Relaxed structures from a DFT study of an O vacancy near the interface of orthorhombic Hf0.5Zr0.5O2(100) on amorphous SiO2

They can include metastable forms and reference structures, such as a clean host or a free molecule. Learned potentials proposed many of the starting structures, and made any amorphous part.

A periodic cell (Hf25O173Si37Zr25, charge -2), relaxed in r2SCAN:
260
Lattice="11.3069 0 0 0.0483 11.343 0 0 0 25.8547" pbc="T T T"
O 9.686 7.979 0.009
O 11.187 10.251 0.022
O 6.726 1.053 0.161
O 2.881 5.994 0.158
O 4.946 7.632 0.232
O 7.264 8.835 0.248
O 9.304 1.87 0.278
O 0.356 6.779 0.307
O 4.878 4.112 0.394
O 2.44 10.912 0.379
Zr 2.408 1.832 0.978
Zr 9.111 4.115 0.964
Hf 1.097 4.978 0.994
Hf 3.554 9.306 1.106
Zr 11.291 8.597 1.205
Zr 4.64 5.826 1.322
Zr 6.827 10.683 1.298
Hf 10.458 0.604 1.448
Hf 5.898 2.774 1.371
Hf 8.223 7.388 1.407
O 8.79 10.739 1.741
O 4.245 1.587 1.778
O 10.916 3.664 1.822
O 6.599 6.18 1.847
O 1.862 8.429 1.874
O 7.68 3.306 2.427
O 2.018 3.395 2.444
O 5.303 10.073 2.416
O 0.933 1.077 2.455
O 8.895 5.599 2.572
O 9.901 7.919 2.562
O 6.476 1.005 2.746
O 3.17 5.573 2.653
O 4.156 7.901 2.666
O 11.03 10.228 2.674
O 0.683 6.112 2.914
O 7.468 8.68 2.948
O 5.272 4.04 2.987
O 3.001 10.71 3.022
O 9.773 1.601 3.107
Zr 0.25 2.835 3.649
Zr 4.6 0.5 3.655
Zr 7.064 5.108 3.667
Zr 2.419 7.332 3.654
Zr 9.263 9.693 3.74
Hf 7.939 1.798 4.049
Hf 3.416 4.074 4.036
Hf 10.303 6.29 4.035
Hf 5.649 8.589 3.994
Hf 1.243 10.875 3.997
O 5.824 6.527 4.449
O 3.485 1.98 4.451
O 10.317 4.218 4.499
O 1.227 8.798 4.488
O 8.07 11.086 4.56
O 0.496 1.268 5.033
O 9.563 8.084 5.05
O 7.28 3.544 5.053
O 2.744 5.808 5.117
O 5.047 10.331 5.052
O 1.673 3.546 5.235
O 8.473 5.811 5.208
O 3.936 8.07 5.25
O 10.662 10.389 5.241
O 6.154 1.286 5.322
O 4.661 4.24 5.706
O 0.182 6.496 5.7
O 6.963 8.815 5.678
O 2.459 11.08 5.712
O 9.146 1.985 5.766
Zr 2.312 1.796 6.322
Zr 9.091 4.064 6.325
Zr 4.57 6.338 6.307
Zr 11.336 8.652 6.319
Zr 6.847 10.899 6.347
Hf 8.13 7.413 6.61
Hf 3.599 9.661 6.63
Hf 10.347 0.59 6.671
Hf 5.844 2.869 6.69
Hf 1.355 5.133 6.671
O 6.429 6.163 7.065
O 1.931 8.471 7.089
O 4.125 1.724 7.217
O 10.941 3.961 7.151
O 8.647 10.829 7.302
O 0.802 1.173 7.605
O 9.891 7.914 7.627
O 7.613 3.441 7.712
O 3.145 5.647 7.686
O 5.339 10.221 7.674
O 11.136 10.22 7.721
O 8.786 5.669 7.841
O 6.517 1.205 7.921
O 1.987 3.398 7.946
O 4.288 7.968 7.856
O 0.752 6.24 8.345
O 7.428 8.395 8.306
O 9.741 1.75 8.439
O 5.231 3.965 8.425
O 3.017 10.78 8.378
Zr 6.943 5.235 8.912
Zr 2.505 7.42 8.879
Zr 4.819 0.547 9.035
Zr 0.166 2.897 8.968
Hf 1.154 10.832 9.127
Hf 10.207 6.476 9.17
Zr 8.763 9.825 9.183
Hf 5.681 8.782 9.306
Hf 7.915 1.891 9.388
Hf 3.426 3.995 9.364
O 1.198 8.772 9.614
O 5.712 6.628 9.684
O 10.32 4.382 9.825
O 3.534 1.945 9.994
O 0.594 1.232 10.11
O 2.734 5.799 10.251
O 9.624 8.161 10.254
O 10.624 10.404 10.337
O 7.288 3.717 10.429
O 8.421 5.993 10.394
O 3.865 8.159 10.51
O 4.861 10.41 10.52
O 6.163 1.488 10.621
O 1.595 3.545 10.641
O 7.226 9.044 10.84
O 0.036 6.583 11.005
O 9.159 2.248 11.145
O 4.659 4.296 11.067
O 2.148 10.837 11.142
Zr 4.476 6.404 11.428
Zr 0.174 8.728 11.426
Zr 2.171 1.536 11.507
Zr 9.054 4.297 11.478
Zr 6.765 11.007 11.598
Hf 9.98 0.441 11.667
Hf 1.242 5.295 11.841
Hf 8.312 7.574 11.829
Hf 5.916 3.073 12.132
O 6.428 6.426 12.131
Hf 3.435 9.575 12.206
O 1.871 8.287 12.268
O 10.875 4.034 12.528
O 0.288 1.522 12.63
O 8.467 11.163 12.607
O 3.019 5.84 12.832
O 9.947 8.197 12.903
O 11.002 10.365 12.945
O 3.496 1.008 12.951
O 8.815 5.841 13.004
O 6.089 1.312 13.14
O 4.645 7.78 13.14
O 5.199 10.391 13.158
O 1.908 3.331 13.285
O 7.455 3.853 13.264
Si 0.3 2.913 13.412
Si 6.141 7.308 13.527
O 7.319 8.364 13.474
O 4.554 3.477 13.615
Si 4.815 0.512 13.78
O 0.806 5.917 13.773
Si 10.376 9.316 14.012
Si 7.829 5.207 14.143
O 2.743 9.934 14.12
Si 2.289 6.185 14.306
Si 3.168 3.573 14.389
O 6.526 6.113 14.608
O 0.34 8.786 14.847
O 11.065 2.74 14.884
Si 1.932 9.001 15.123
O 9.237 9.625 15.134
O 2.89 4.95 15.186
O 2.574 7.505 15.171
O 4.769 0.719 15.416
O 2.862 2.414 15.494
O 8.696 5.019 15.502
O 0.383 0.325 15.972
Si 11.087 1.798 16.187
Si 4.108 1.874 16.359
O 9.556 7.376 16.473
O 9.532 1.605 16.602
O 5.069 3.192 16.555
Si 9.264 8.971 16.623
Si 9.428 5.789 16.729
O 1.859 9.607 16.664
O 10.82 5.023 17.062
Si 0.605 10.515 17.122
O 0.564 2.64 17.33
O 7.514 3.1 17.339
O 7.84 9.171 17.44
O 10.506 9.705 17.393
Si 6.052 3.605 17.763
O 3.682 1.438 17.876
Si 8.718 2.188 17.861
Si 11.104 3.822 18.125
O 8.656 5.588 18.126
O 6.111 5.181 18.17
O 0.912 11.336 18.496
O 8.093 0.953 18.684
O 9.753 3.108 18.719
Si 7.114 8.932 18.898
Si 7.36 5.827 19.019
O 5.579 2.766 19.065
O 5.496 9.068 19.183
Si 4.264 1.867 19.342
O 0.689 4.34 19.343
O 7.347 7.4 19.315
O 1.311 6.91 19.695
O 7.817 9.974 19.919
Si 8.474 0.079 19.983
Si 0.349 10.96 19.962
O 4.714 0.54 20.125
O 0.581 9.382 20.073
O 10.099 11.263 20.076
O 3.312 2.671 20.402
O 7.487 5.076 20.438
Si 1.183 5.445 20.38
O 3.111 8.739 20.423
Si 1.573 8.245 20.582
Si 4.722 8.801 20.61
O 2.648 5.102 20.939
O 1.011 0.446 21.136
O 5.095 4.371 21.225
O 8.01 0.896 21.272
O 5.22 7.45 21.354
Si 3.583 3.909 21.453
Si 4.7 0.173 21.708
Si 6.599 4.627 21.71
O 0.193 5.537 21.661
O 5.104 9.951 21.691
O 1.081 7.95 22.101
O 7.245 3.266 22.266
O 3.275 0.411 22.365
Si 7.254 1.669 22.438
O 5.754 1.079 22.53
Si 1.704 0.657 22.57
O 6.521 5.781 22.845
Si 0.467 6.627 22.842
Si 5.475 7.025 22.906
O 3.387 3.667 23.044
O 1.408 2.142 23.144
O 4.096 6.666 23.645
O 10.412 6.77 23.687
O 1.236 10.925 23.673
O 8.089 1.391 23.794
O 1.637 6.205 23.849
O 6.165 8.231 23.756
Si 2.511 2.849 24.155
Si 2.84 6.942 24.679
O 3.304 1.715 24.964
O 2.676 8.473 25.154
Si 7.921 1.895 25.301
Si 10.199 6.436 25.284
Si 5.872 8.672 25.272
Si 1.137 11.092 25.269
O 1.874 3.582 25.5
O 10.693 4.795 25.536
O 7.433 3.399 25.639
O 5.199 10.097 25.648
O 0.585 1.218 25.779
O 8.643 5.891 25.809

A periodic cell (Hf25O173Si37Zr25, charge -1, net moment 1 μB), relaxed in r2SCAN:
260
Lattice="11.3069 0 0 0.0483 11.343 0 0 0 25.8547" pbc="T T T"
O 9.682 7.974 0.006
O 11.182 10.252 0.026
O 6.725 1.049 0.166
O 2.877 5.992 0.155
O 4.943 7.633 0.231
O 9.302 1.865 0.281
O 0.349 6.771 0.309
O 7.262 8.83 0.251
O 4.871 4.101 0.402
O 2.438 10.906 0.377
Zr 2.41 1.827 0.969
Zr 9.111 4.108 0.955
Hf 1.094 4.968 0.975
Hf 3.55 9.293 1.086
Zr 11.289 8.592 1.196
Zr 4.638 5.823 1.309
Zr 6.827 10.677 1.292
Hf 10.458 0.597 1.444
Hf 5.9 2.764 1.369
Hf 8.224 7.381 1.401
O 8.791 10.73 1.742
O 4.245 1.577 1.781
O 10.916 3.661 1.823
O 6.597 6.172 1.847
O 1.858 8.426 1.876
O 7.682 3.3 2.429
O 2.02 3.389 2.447
O 5.306 10.067 2.415
O 0.932 1.069 2.46
O 8.897 5.591 2.572
O 9.903 7.911 2.558
O 3.181 5.567 2.655
O 4.154 7.897 2.662
O 11.031 10.22 2.679
O 6.473 1.002 2.754
O 0.69 6.106 2.92
O 5.277 4.022 2.998
O 7.472 8.666 2.953
O 3.001 10.704 3.028
O 9.777 1.597 3.111
Zr 4.592 0.49 3.642
Zr 0.253 2.829 3.636
Zr 2.415 7.324 3.641
Zr 7.064 5.097 3.656
Zr 9.263 9.684 3.731
Hf 7.942 1.791 4.041
Hf 3.419 4.064 4.026
Hf 10.306 6.284 4.025
Hf 5.647 8.579 3.979
Hf 1.244 10.866 3.995
O 3.486 1.971 4.457
O 10.324 4.214 4.505
O 5.819 6.516 4.451
O 1.229 8.787 4.496
O 8.075 11.078 4.544
O 0.5 1.263 5.041
O 9.568 8.076 5.048
O 5.049 10.323 5.049
O 7.282 3.536 5.058
O 2.75 5.798 5.12
O 1.672 3.541 5.235
O 8.473 5.8 5.202
O 6.17 1.277 5.347
O 3.936 8.065 5.255
O 10.677 10.378 5.256
O 4.666 4.226 5.715
O 0.185 6.495 5.706
O 6.961 8.802 5.674
O 2.46 11.07 5.721
O 9.152 1.982 5.769
Zr 2.301 1.791 6.306
Zr 9.098 4.055 6.31
Zr 4.574 6.326 6.289
Zr 11.342 8.644 6.315
Zr 6.853 10.878 6.326
Hf 8.134 7.396 6.589
Hf 3.622 9.66 6.62
Hf 10.35 0.588 6.66
Hf 5.848 2.861 6.684
Hf 1.36 5.126 6.662
O 6.429 6.152 7.066
O 1.931 8.503 7.107
O 4.125 1.714 7.206
O 10.948 3.956 7.159
O 8.654 10.825 7.247
O 0.811 1.149 7.619
O 9.892 7.903 7.623
O 7.614 3.42 7.718
O 3.152 5.642 7.696
O 5.372 10.218 7.684
O 8.789 5.652 7.831
O 11.079 10.21 7.776
O 1.992 3.388 7.946
O 4.29 7.966 7.854
O 6.5 1.173 7.992
O 0.764 6.246 8.345
O 7.452 8.376 8.295
O 9.747 1.746 8.446
O 5.233 3.947 8.433
O 3.033 10.795 8.382
Zr 6.946 5.225 8.902
Zr 2.508 7.428 8.877
Zr 4.751 0.593 9.004
Zr 0.167 2.89 8.963
Zr 8.877 9.796 9.104
Hf 1.16 10.83 9.129
Hf 10.213 6.448 9.157
Hf 5.699 8.732 9.275
Hf 7.923 1.915 9.391
Hf 3.424 4.031 9.351
O 1.219 8.781 9.637
O 5.697 6.615 9.674
O 10.31 4.367 9.821
O 3.532 1.96 9.982
O 0.582 1.22 10.139
O 9.65 8.139 10.239
O 2.736 5.819 10.262
O 7.286 3.721 10.438
O 8.416 5.992 10.384
O 5.047 10.426 10.384
O 10.653 10.388 10.362
O 3.888 8.187 10.522
O 1.601 3.549 10.638
O 6.197 1.457 10.661
O 7.266 9.091 10.781
O 0.033 6.563 11.007
O 4.656 4.298 11.073
O 2.229 10.863 11.136
O 9.157 2.24 11.151
Zr 4.469 6.41 11.439
Zr 0.156 8.698 11.43
Zr 2.181 1.564 11.518
Zr 9.052 4.306 11.485
Hf 10.055 0.463 11.657
Zr 6.77 11.004 11.693
Hf 8.304 7.594 11.796
Hf 1.25 5.294 11.856
Hf 5.915 3.076 12.143
O 6.424 6.476 12.117
Hf 3.396 9.546 12.249
O 1.858 8.268 12.28
O 10.875 4.034 12.527
O 8.504 11.168 12.556
O 0.314 1.532 12.651
O 3.025 5.852 12.846
O 9.922 8.218 12.892
O 3.503 1.08 12.967
O 8.811 5.867 12.988
O 11.01 10.371 12.952
O 4.633 7.808 13.149
O 5.159 10.432 13.129
O 6.108 1.315 13.188
O 1.913 3.355 13.29
O 7.442 3.888 13.257
Si 0.307 2.93 13.43
O 7.289 8.451 13.407
Si 6.142 7.362 13.513
O 4.566 3.497 13.626
Si 4.799 0.547 13.801
O 0.809 5.915 13.78
Si 10.365 9.324 14.015
Si 7.832 5.241 14.14
O 2.717 9.932 14.13
Si 2.288 6.188 14.324
Si 3.177 3.582 14.402
O 6.55 6.182 14.594
O 0.325 8.771 14.839
O 11.057 2.751 14.89
Si 1.907 8.999 15.146
O 9.221 9.629 15.128
O 2.895 4.958 15.199
O 2.567 7.512 15.181
O 4.745 0.711 15.432
O 2.858 2.418 15.494
O 8.693 5.034 15.493
O 0.372 0.332 15.969
Si 11.078 1.806 16.196
Si 4.092 1.875 16.379
O 9.546 7.385 16.467
O 9.524 1.614 16.601
O 5.06 3.187 16.562
Si 9.245 8.977 16.625
Si 9.421 5.797 16.732
O 1.832 9.612 16.674
O 10.812 5.03 17.06
Si 0.582 10.53 17.132
O 0.561 2.65 17.329
O 7.506 3.102 17.343
O 7.819 9.173 17.433
O 10.484 9.718 17.388
Si 6.043 3.602 17.773
O 3.661 1.439 17.889
Si 8.712 2.193 17.867
Si 11.099 3.83 18.127
O 8.642 5.591 18.12
O 6.099 5.179 18.174
O 0.838 0.012 18.498
O 8.096 0.954 18.686
O 9.75 3.115 18.719
Si 7.101 8.933 18.897
Si 7.349 5.828 19.021
O 5.57 2.757 19.069
O 5.484 9.069 19.182
O 0.691 4.346 19.338
O 7.337 7.401 19.312
Si 4.252 1.865 19.355
O 1.315 6.913 19.694
O 7.809 9.973 19.913
Si 8.466 0.077 19.986
Si 0.339 10.962 19.968
O 4.7 0.535 20.132
O 0.581 9.384 20.059
O 10.089 11.257 20.095
O 3.303 2.67 20.413
O 7.484 5.075 20.437
Si 1.185 5.449 20.378
O 3.107 8.748 20.432
Si 1.57 8.25 20.581
Si 4.717 8.803 20.613
O 2.646 5.106 20.945
O 1.011 0.445 21.137
O 5.093 4.369 21.226
O 7.995 0.894 21.271
O 5.215 7.448 21.352
Si 3.581 3.913 21.456
Si 4.697 0.168 21.715
Si 6.598 4.625 21.711
O 0.188 5.54 21.655
O 5.109 9.948 21.696
O 1.071 7.956 22.099
O 7.244 3.266 22.273
O 3.272 0.398 22.378
Si 7.246 1.669 22.439
O 5.745 1.084 22.536
Si 1.702 0.651 22.57
O 6.519 5.779 22.846
Si 0.46 6.63 22.834
Si 5.473 7.022 22.901
O 3.388 3.671 23.05
O 1.41 2.135 23.148
O 4.094 6.667 23.646
O 10.406 6.767 23.684
O 1.226 10.92 23.674
O 8.083 1.385 23.794
O 1.627 6.207 23.846
O 6.167 8.226 23.753
Si 2.514 2.845 24.15
Si 2.834 6.937 24.67
O 3.307 1.715 24.968
O 2.668 8.467 25.157
Si 7.919 1.889 25.298
Si 10.194 6.431 25.277
Si 5.873 8.669 25.266
Si 1.133 11.089 25.267
O 1.873 3.575 25.499
O 10.69 4.787 25.53
O 7.43 3.393 25.643
O 5.201 10.094 25.646
O 0.585 1.215 25.784
O 8.641 5.885 25.809

A periodic cell (Hf25O173Si37Zr25, charge +2), relaxed in r2SCAN:
260
Lattice="11.3069 0 0 0.0483 11.343 0 0 0 25.8547" pbc="T T T"
O 9.676 7.964 0.002
O 11.173 10.262 0.043
O 2.864 5.989 0.147
O 6.73 1.032 0.178
O 4.941 7.631 0.206
O 9.298 1.846 0.294
O 0.331 6.749 0.316
O 7.258 8.813 0.258
O 4.855 4.064 0.437
O 2.436 10.893 0.379
Zr 2.433 1.813 0.948
Zr 9.119 4.083 0.935
Hf 1.083 4.941 0.93
Hf 3.542 9.253 1.015
Zr 11.288 8.582 1.171
Zr 4.638 5.821 1.26
Zr 6.829 10.658 1.283
Hf 10.464 0.584 1.444
Hf 5.918 2.735 1.373
Hf 8.228 7.362 1.386
O 4.257 1.549 1.804
O 10.924 3.647 1.837
O 6.592 6.146 1.849
O 8.797 10.706 1.768
O 1.855 8.417 1.884
O 7.701 3.282 2.447
O 5.322 10.067 2.437
O 0.938 1.054 2.486
O 2.041 3.371 2.467
O 9.914 7.892 2.549
O 8.908 5.568 2.57
O 4.17 7.889 2.632
O 3.241 5.553 2.669
O 11.043 10.199 2.698
O 6.504 0.984 2.771
O 0.722 6.086 2.934
O 5.303 3.949 3.05
O 7.483 8.638 2.969
O 9.792 1.58 3.14
O 3.009 10.7 3.084
Zr 4.6 0.479 3.624
Zr 0.28 2.804 3.62
Zr 7.06 5.067 3.628
Zr 2.436 7.3 3.589
Zr 9.268 9.66 3.707
Hf 7.957 1.782 4.033
Hf 3.434 4.032 4.011
Hf 10.32 6.26 3.985
Hf 5.64 8.566 3.952
Hf 1.249 10.86 3.996
O 3.491 1.935 4.51
O 10.349 4.193 4.53
O 5.823 6.503 4.461
O 1.24 8.757 4.502
O 8.109 11.067 4.585
O 9.588 8.039 5.037
O 0.507 1.245 5.083
O 7.307 3.517 5.09
O 2.761 5.777 5.124
O 5.065 10.318 5.085
O 8.475 5.77 5.169
O 3.934 8.067 5.246
O 1.689 3.51 5.257
O 10.683 10.345 5.289
O 6.178 1.268 5.361
O 4.666 4.197 5.743
O 0.183 6.463 5.731
O 6.966 8.79 5.667
O 9.162 1.961 5.817
O 2.444 11.032 5.781
Zr 0.109 8.588 6.241
Zr 2.33 1.757 6.313
Zr 9.135 4.046 6.265
Zr 4.571 6.315 6.25
Zr 6.858 10.869 6.279
Hf 8.113 7.347 6.498
Hf 10.361 0.567 6.649
Hf 1.394 5.087 6.646
Hf 3.665 9.655 6.625
Hf 5.85 2.851 6.675
O 6.436 6.118 7.048
O 1.96 8.508 7.133
O 10.964 3.918 7.205
O 4.167 1.669 7.26
O 8.633 10.784 7.322
O 9.885 7.908 7.612
O 0.807 1.102 7.663
O 3.173 5.625 7.71
O 7.64 3.425 7.759
O 8.818 5.643 7.788
O 4.322 7.954 7.836
O 11.064 10.14 7.81
O 5.449 10.203 7.753
O 6.575 1.13 8.028
O 2.023 3.343 7.967
O 0.8 6.235 8.34
O 7.493 8.333 8.252
O 3.083 10.774 8.443
O 9.725 1.639 8.525
O 5.271 3.92 8.459
Zr 9.204 9.487 8.81
Zr 6.957 5.253 8.872
Zr 2.534 7.421 8.872
Zr 4.816 0.581 9.049
Zr 0.19 2.843 8.971
Hf 10.275 6.308 9.129
Hf 1.208 10.813 9.142
Hf 7.902 2.085 9.339
Hf 5.706 8.687 9.257
Hf 3.455 4.021 9.354
O 1.203 8.781 9.65
O 5.704 6.617 9.65
O 10.298 4.316 9.815
O 3.633 1.952 10.059
O 0.582 1.181 10.199
O 9.757 8.03 10.173
O 2.759 5.799 10.269
O 10.511 10.408 10.313
O 8.427 5.979 10.351
O 7.287 3.74 10.454
O 3.885 8.175 10.481
O 7.494 9.303 10.518
O 5.149 10.364 10.458
O 6.408 1.278 10.617
O 1.622 3.517 10.632
O 0.062 6.512 11.019
O 9.197 2.226 11.124
O 4.7 4.314 11.098
O 2.21 10.855 11.153
Zr 4.454 6.417 11.441
Zr 0.168 8.662 11.43
Zr 2.222 1.58 11.547
Zr 9.068 4.313 11.509
Hf 8.317 7.652 11.644
Hf 10.23 0.521 11.683
Hf 1.294 5.272 11.886
Zr 6.69 10.791 11.937
O 6.443 6.685 12.035
Hf 5.933 3.066 12.175
O 1.851 8.238 12.274
Hf 3.336 9.56 12.342
O 8.521 11.264 12.275
O 10.891 4.022 12.522
O 0.394 1.547 12.723
O 9.843 8.283 12.817
O 3.059 5.879 12.868
O 8.819 5.952 12.915
O 3.474 1.064 13.013
O 10.988 10.385 12.962
O 4.595 7.889 13.118
O 7.158 8.804 13.08
O 6.079 1.283 13.19
O 7.376 4.037 13.236
O 1.942 3.398 13.299
O 5.091 10.438 13.301
Si 6.147 7.59 13.408
Si 0.339 2.966 13.479
O 4.578 3.469 13.631
O 0.835 5.897 13.788
Si 4.759 0.595 13.896
Si 10.314 9.323 14.008
Si 7.844 5.396 14.107
O 2.6 9.944 14.146
Si 3.201 3.596 14.439
Si 2.303 6.197 14.354
O 6.672 6.502 14.51
O 0.264 8.709 14.789
O 11.038 2.793 14.906
O 9.141 9.609 15.085
O 2.948 4.984 15.214
O 2.548 7.537 15.188
Si 1.821 8.99 15.18
O 4.73 0.765 15.505
O 2.835 2.432 15.504
O 8.657 5.115 15.457
O 0.326 0.36 15.963
Si 11.039 1.835 16.216
Si 4.046 1.923 16.453
O 9.52 7.417 16.461
O 9.478 1.661 16.584
O 4.998 3.243 16.598
Si 9.172 8.997 16.624
Si 9.391 5.832 16.74
O 1.724 9.608 16.682
O 10.774 5.045 17.041
Si 0.506 10.57 17.146
O 0.533 2.674 17.335
O 7.458 3.131 17.337
O 7.741 9.181 17.403
O 10.396 9.776 17.356
Si 6.007 3.637 17.807
O 3.604 1.471 17.939
Si 8.671 2.229 17.866
Si 11.068 3.858 18.13
O 8.597 5.613 18.106
O 6.063 5.212 18.199
O 0.775 0.041 18.503
O 8.076 0.976 18.672
O 9.713 3.149 18.711
Si 7.054 8.951 18.893
Si 7.322 5.856 19.038
O 5.542 2.772 19.089
O 5.441 9.079 19.176
O 0.678 4.373 19.322
O 7.322 7.428 19.32
Si 4.228 1.882 19.402
O 1.299 6.932 19.691
O 7.776 9.998 19.884
Si 8.433 0.098 19.978
Si 0.299 10.975 19.982
O 0.547 9.397 20.051
O 10.054 11.274 20.117
O 4.689 0.548 20.157
O 7.473 5.086 20.443
Si 1.169 5.468 20.371
O 3.075 8.777 20.444
O 3.28 2.681 20.457
Si 1.543 8.269 20.579
Si 4.686 8.815 20.612
O 2.622 5.125 20.96
O 0.996 0.449 21.14
O 5.078 4.393 21.233
O 7.947 0.916 21.256
O 5.183 7.449 21.338
Si 3.567 3.942 21.469
O 0.16 5.548 21.64
Si 4.69 0.165 21.737
Si 6.587 4.635 21.716
O 5.1 9.945 21.704
O 1.049 7.966 22.102
O 7.217 3.276 22.296
O 3.261 0.385 22.402
Si 7.221 1.678 22.44
Si 1.693 0.644 22.566
O 5.727 1.08 22.573
Si 0.434 6.634 22.814
O 6.507 5.79 22.852
Si 5.461 7.029 22.879
O 3.384 3.697 23.07
O 1.411 2.124 23.167
O 4.084 6.678 23.643
O 10.386 6.759 23.681
O 6.164 8.233 23.734
O 1.208 10.916 23.679
O 8.081 1.384 23.79
O 1.594 6.199 23.844
Si 2.523 2.839 24.139
Si 2.812 6.92 24.641
O 3.323 1.719 24.979
O 2.64 8.449 25.16
Si 5.883 8.665 25.241
Si 7.92 1.871 25.29
Si 10.183 6.417 25.26
Si 1.127 11.089 25.262
O 1.876 3.558 25.503
O 10.684 4.763 25.52
O 7.427 3.372 25.666
O 5.205 10.084 25.651
O 0.593 1.212 25.81
O 8.639 5.867 25.812
